Relaxed crystal structures

TiSn2O4 (P42/mbc), relaxed in HSE06:
{"group": "P4_2/mbc", "cell": {"a": 8.537, "c": 5.915}, "sites": [["Ti", "4d", 0, 0.5, 0.25], ["Sn", "8h", 0.1472, 0.1645, 0], ["O", "8g", 0.6628, 0.1628, 0.25], ["O", "8h", 0.0978, 0.6174, 0]]}

Ag2CdTiO4 (P2/c), relaxed in HSE06:
{"group": "P2/c", "cell": {"a": 6.528, "b": 6.589, "c": 5.398, "beta": 106.34}, "sites": [["Ti", "2e", 0, 0.1236, 0.25], ["Cd", "2e", 0, 0.6256, 0.25], ["Ag", "2f", 0.5, 0.8893, 0.25], ["Ag", "2f", 0.5, 0.3481, 0.25], ["O", "4g", 0.1643, 0.0936, 0.6179], ["O", "4g", 0.174, 0.663, 0.678]]}

Cu2CdTiO4 (P2/c), relaxed in HSE06:
{"group": "P2/c", "cell": {"a": 6.056, "b": 6.641, "c": 5.391, "beta": 107.9}, "sites": [["Ti", "2e", 0, 0.1232, 0.25], ["Cd", "2e", 0, 0.6246, 0.25], ["Cu", "2f", 0.5, 0.9061, 0.25], ["Cu", "2f", 0.5, 0.3318, 0.25], ["O", "4g", 0.1791, 0.0927, 0.6242], ["O", "4g", 0.1864, 0.6649, 0.6807]]}

Ag2HgTiO4 (P2/c), relaxed in HSE06:
{"group": "P2/c", "cell": {"a": 6.505, "b": 7.249, "c": 5.226, "beta": 105.89}, "sites": [["Ti", "2e", 0, 0.1138, 0.25], ["Hg", "2e", 0, 0.6308, 0.25], ["Ag", "2f", 0.5, 0.9061, 0.25], ["Ag", "2f", 0.5, 0.3276, 0.25], ["O", "4g", 0.1711, 0.0708, 0.6077], ["O", "4g", 0.1672, 0.679, 0.6539]]}

TlAg3MgTiO6 (P-6c2), relaxed in HSE06:
{"group": "P-6c2", "cell": {"a": 5.502, "c": 12.497}, "sites": [["Ti", "2a", 0, 0, 0], ["Mg", "2c", "1/3", "2/3", 0], ["Tl", "2e", "2/3", "1/3", 0], ["Ag", "6k", 0.3142, 0.3271, 0.25], ["O", "12l", 0.2957, 0.3146, 0.0836]]}

TlAg3CdTiO6 (P-6c2), relaxed in HSE06:
{"group": "P-6c2", "cell": {"a": 5.701, "c": 12.566}, "sites": [["Ti", "2a", 0, 0, 0], ["Cd", "2c", "1/3", "2/3", 0], ["Tl", "2e", "2/3", "1/3", 0], ["Ag", "6k", 0.3123, 0.3069, 0.25], ["O", "12l", 0.2976, 0.2887, 0.0848]]}

Tl2TiO5 (Pnma), relaxed in HSE06:
{"group": "Pnma", "cell": {"a": 7.396, "b": 3.587, "c": 15.312}, "sites": [["Tl", "4c", 0.1027, 0.25, 0.0813], ["Tl", "4c", 0.3265, 0.75, 0.2414], ["Ti", "4c", 0.102, 0.25, 0.4237], ["O", "4c", 0.2309, 0.25, 0.3242], ["O", "4c", 0.3414, 0.25, 0.4933], ["O", "4c", 0.3724, 0.25, 0.1475], ["O", "4c", 0.061, 0.75, 0.1753], ["O", "4c", 0.0704, 0.75, 0.4537]]}

Tl4HfTiO10 (P21/m), relaxed in HSE06:
{"group": "P2_1/m", "cell": {"a": 7.405, "b": 3.683, "c": 15.467, "beta": 89.97}, "sites": [["Tl", "2e", 0.0975, 0.25, 0.0852], ["Tl", "2e", 0.5969, 0.25, 0.4194], ["Tl", "2e", 0.3154, 0.75, 0.2488], ["Tl", "2e", 0.8269, 0.75, 0.2647], ["Ti", "2e", 0.098, 0.25, 0.4283], ["Hf", "2e", 0.6037, 0.25, 0.0793], ["O", "2e", 0.2218, 0.25, 0.3282], ["O", "2e", 0.7485, 0.25, 0.1865], ["O", "2e", 0.3416, 0.25, 0.4936], ["O", "2e", 0.8517, 0.25, 0.0048], ["O", "2e", 0.3644, 0.25, 0.1528], ["O", "2e", 0.8659, 0.25, 0.3588], ["O", "2e", 0.0622, 0.75, 0.1792], ["O", "2e", 0.5535, 0.75, 0.3267], ["O", "2e", 0.0681, 0.75, 0.4539], ["O", "2e", 0.5801, 0.75, 0.0379]]}

Tl8HfTi3O20 (Pm), relaxed in HSE06:
{"group": "Pm", "cell": {"a": 7.397, "b": 3.635, "c": 15.389, "beta": 90.02}, "sites": [["Tl", "1a", 0.099, 0, 0.084], ["Tl", "1a", 0.5932, 0, 0.4211], ["Tl", "1b", 0.3121, 0.5, 0.2491], ["Tl", "1b", 0.8218, 0.5, 0.2636], ["Tl", "1b", 0.9026, 0.5, 0.9159], ["Tl", "1b", 0.3942, 0.5, 0.583], ["Tl", "1a", 0.6698, 0, 0.7595], ["Tl", "1a", 0.1694, 0, 0.7397], ["Hf", "1a", 0.5965, 0, 0.0759], ["Ti", "1a", 0.0922, 0, 0.4295], ["Ti", "1b", 0.892, 0.5, 0.5773], ["Ti", "1b", 0.3904, 0.5, 0.9204], ["O", "1a", 0.219, 0, 0.3294], ["O", "1a", 0.7395, 0, 0.1842], ["O", "1a", 0.3358, 0, 0.496], ["O", "1a", 0.8473, 0, 0.0061], ["O", "1a", 0.3622, 0, 0.1531], ["O", "1a", 0.863, 0, 0.3587], ["O", "1b", 0.0577, 0.5, 0.1783], ["O", "1b", 0.5505, 0.5, 0.3281], ["O", "1b", 0.0633, 0.5, 0.4571], ["O", "1b", 0.5545, 0.5, 0.035], ["O", "1b", 0.7672, 0.5, 0.6771], ["O", "1b", 0.26, 0.5, 0.8215], ["O", "1b", 0.653, 0.5, 0.509], ["O", "1b", 0.1553, 0.5, 0.9941], ["O", "1b", 0.627, 0.5, 0.8521], ["O", "1b", 0.1255, 0.5, 0.6475], ["O", "1a", 0.9362, 0, 0.824], ["O", "1a", 0.437, 0, 0.6761], ["O", "1a", 0.9252, 0, 0.5495], ["O", "1a", 0.4165, 0, 0.9468]]}

Tl3InTiGeO10 (P21/m), relaxed in HSE06:
{"group": "P2_1/m", "cell": {"a": 7.297, "b": 3.54, "c": 15.136, "beta": 89.61}, "sites": [["Tl", "2e", 0.0976, 0.25, 0.0844], ["In", "2e", 0.608, 0.25, 0.4229], ["Tl", "2e", 0.3384, 0.75, 0.2404], ["Tl", "2e", 0.8213, 0.75, 0.2574], ["Ti", "2e", 0.1045, 0.25, 0.4223], ["Ge", "2e", 0.6004, 0.25, 0.0718], ["O", "2e", 0.2306, 0.25, 0.3205], ["O", "2e", 0.7352, 0.25, 0.1721], ["O", "2e", 0.3467, 0.25, 0.4928], ["O", "2e", 0.8323, 0.25, 0.0054], ["O", "2e", 0.383, 0.25, 0.1442], ["O", "2e", 0.8678, 0.25, 0.3544], ["O", "2e", 0.0661, 0.75, 0.1759], ["O", "2e", 0.56, 0.75, 0.3326], ["O", "2e", 0.0773, 0.75, 0.4554], ["O", "2e", 0.564, 0.75, 0.0425]]}

Tl3InTiGeO10 (P21/m), relaxed in HSEsol:
{"group": "P2_1/m", "cell": {"a": 7.224, "b": 3.519, "c": 14.994, "beta": 89.62}, "sites": [["Tl", "2e", 0.0961, 0.25, 0.0848], ["In", "2e", 0.6072, 0.25, 0.4224], ["Tl", "2e", 0.3395, 0.75, 0.24], ["Tl", "2e", 0.8225, 0.75, 0.2578], ["Ti", "2e", 0.1049, 0.25, 0.4227], ["Ge", "2e", 0.6008, 0.25, 0.0715], ["O", "2e", 0.2317, 0.25, 0.32], ["O", "2e", 0.7371, 0.25, 0.1723], ["O", "2e", 0.3464, 0.25, 0.493], ["O", "2e", 0.8323, 0.25, 0.0049], ["O", "2e", 0.3833, 0.25, 0.1442], ["O", "2e", 0.868, 0.25, 0.3543], ["O", "2e", 0.0666, 0.75, 0.1758], ["O", "2e", 0.5602, 0.75, 0.3331], ["O", "2e", 0.0768, 0.75, 0.456], ["O", "2e", 0.5641, 0.75, 0.0426]]}

Tl4TiSiO10 (P21/m), relaxed in HSEsol:
{"group": "P2_1/m", "cell": {"a": 7.244, "b": 3.493, "c": 14.921, "beta": 90.23}, "sites": [["Tl", "2e", 0.099, 0.25, 0.0797], ["Tl", "2e", 0.6111, 0.25, 0.4194], ["Tl", "2e", 0.3368, 0.75, 0.2342], ["Tl", "2e", 0.8135, 0.75, 0.2465], ["Ti", "2e", 0.1015, 0.25, 0.4174], ["Si", "2e", 0.5881, 0.25, 0.0657], ["O", "2e", 0.235, 0.25, 0.3159], ["O", "2e", 0.7162, 0.25, 0.162], ["O", "2e", 0.3405, 0.25, 0.4905], ["O", "2e", 0.8172, 0.25, 0.0061], ["O", "2e", 0.3847, 0.25, 0.1357], ["O", "2e", 0.874, 0.25, 0.3442], ["O", "2e", 0.0616, 0.75, 0.1703], ["O", "2e", 0.5621, 0.75, 0.3244], ["O", "2e", 0.0706, 0.75, 0.4529], ["O", "2e", 0.5577, 0.75, 0.0406]]}

Tl3InTiGeO10 (Pm), relaxed in HSE06:
{"group": "Pm", "cell": {"a": 7.297, "b": 3.537, "c": 15.155, "beta": 89.85}, "sites": [["In", "1a", 0.102, 0, 0.0792], ["In", "1b", 0.3856, 0.5, 0.5779], ["Tl", "1a", 0.5998, 0, 0.4182], ["Tl", "1b", 0.3292, 0.5, 0.2358], ["Tl", "1b", 0.8212, 0.5, 0.2516], ["Tl", "1b", 0.8981, 0.5, 0.9163], ["Tl", "1a", 0.6581, 0, 0.7589], ["Tl", "1a", 0.1727, 0, 0.7424], ["Ti", "1a", 0.0994, 0, 0.42], ["Ti", "1b", 0.8905, 0.5, 0.577], ["Ge", "1a", 0.5969, 0, 0.07], ["Ge", "1b", 0.3958, 0.5, 0.927], ["O", "1a", 0.2299, 0, 0.3188], ["O", "1a", 0.7246, 0, 0.1712], ["O", "1a", 0.3329, 0, 0.4944], ["O", "1a", 0.8395, 0, 0.0077], ["O", "1a", 0.3724, 0, 0.1381], ["O", "1a", 0.8697, 0, 0.3476], ["O", "1b", 0.0612, 0.5, 0.1663], ["O", "1b", 0.5566, 0.5, 0.324], ["O", "1b", 0.0664, 0.5, 0.4521], ["O", "1b", 0.5656, 0.5, 0.0401], ["O", "1b", 0.7655, 0.5, 0.6791], ["O", "1b", 0.2601, 0.5, 0.8272], ["O", "1b", 0.6452, 0.5, 0.5093], ["O", "1b", 0.1687, 0.5, 0.9952], ["O", "1b", 0.6134, 0.5, 0.855], ["O", "1b", 0.1262, 0.5, 0.6455], ["O", "1a", 0.9297, 0, 0.8246], ["O", "1a", 0.4342, 0, 0.6677], ["O", "1a", 0.9188, 0, 0.5436], ["O", "1a", 0.4349, 0, 0.9559]]}

Tl3InTiGeO10 (Pmn21), relaxed in HSE06:
{"group": "Pmn2_1", "cell": {"a": 3.531, "b": 7.295, "c": 15.183}, "sites": [["In", "2a", 0, 0.8524, 0.0785], ["Tl", "2a", 0, 0.3557, 0.4173], ["Tl", "2a", 0, 0.9179, 0.7356], ["Tl", "2a", 0, 0.4249, 0.7518], ["Ti", "2a", 0, 0.8511, 0.4223], ["Ge", "2a", 0, 0.3519, 0.0722], ["O", "2a", 0, 0.9816, 0.3219], ["O", "2a", 0, 0.4777, 0.1742], ["O", "2a", 0, 0.0912, 0.4936], ["O", "2a", 0, 0.5882, 0.0088], ["O", "2a", 0, 0.1236, 0.1387], ["O", "2a", 0, 0.6247, 0.3485], ["O", "2a", 0, 0.1849, 0.667], ["O", "2a", 0, 0.6911, 0.8245], ["O", "2a", 0, 0.1917, 0.9571], ["O", "2a", 0, 0.6772, 0.5446]]}

Tl3InTiGeO10 (P21/m), relaxed in HSE06:
{"group": "P2_1/m", "cell": {"a": 10.232, "b": 3.59, "c": 11.133, "beta": 90.1}, "sites": [["Tl", "2e", 0.1347, 0.25, 0.0588], ["Tl", "2e", 0.6251, 0.25, 0.43], ["In", "2e", 0.3846, 0.75, 0.2123], ["Tl", "2e", 0.882, 0.75, 0.2805], ["Ti", "2e", 0.1681, 0.25, 0.384], ["Ge", "2e", 0.6581, 0.25, 0.1132], ["O", "2e", -0.0066, 0.75, 0.1066], ["O", "2e", 0.2684, 0.75, 0.0394], ["O", "2e", 0.2093, 0.75, 0.3878], ["O", "2e", 0.2553, 0.25, 0.2314], ["O", "2e", -0.0037, 0.25, 0.3548], ["O", "2e", 0.4888, 0.75, 0.3867], ["O", "2e", 0.7567, 0.75, 0.451], ["O", "2e", 0.683, 0.75, 0.1087], ["O", "2e", 0.7554, 0.25, 0.2517], ["O", "2e", 0.4912, 0.25, 0.153]]}

Tl3InTiGeO10 (Pmc21), relaxed in HSE06:
{"group": "Pmc2_1", "cell": {"a": 3.506, "b": 15.173, "c": 7.355}, "sites": [["Tl", "2a", 0, 0.0069, 0], ["Tl", "2a", 0, 0.3383, 0.433], ["Tl", "2b", 0.5, 0.1723, 0.22], ["In", "2b", 0.5, 0.4934, 0.667], ["Ti", "2b", 0.5, 0.1788, 0.7285], ["Ge", "2a", 0, 0.3332, 0.9388], ["O", "2a", 0, 0.0767, 0.2639], ["O", "2a", 0, 0.2135, 0.767], ["O", "2a", 0, 0.2605, 0.1607], ["O", "2a", 0, 0.4038, 0.7235], ["O", "2a", 0, 0.4289, 0.0849], ["O", "2b", 0.5, 0.0786, 0.5951], ["O", "2b", 0.5, 0.1027, 0.9507], ["O", "2b", 0.5, 0.2478, 0.4862], ["O", "2b", 0.5, 0.3028, 0.9041], ["O", "2b", 0.5, 0.4309, 0.4073]]}
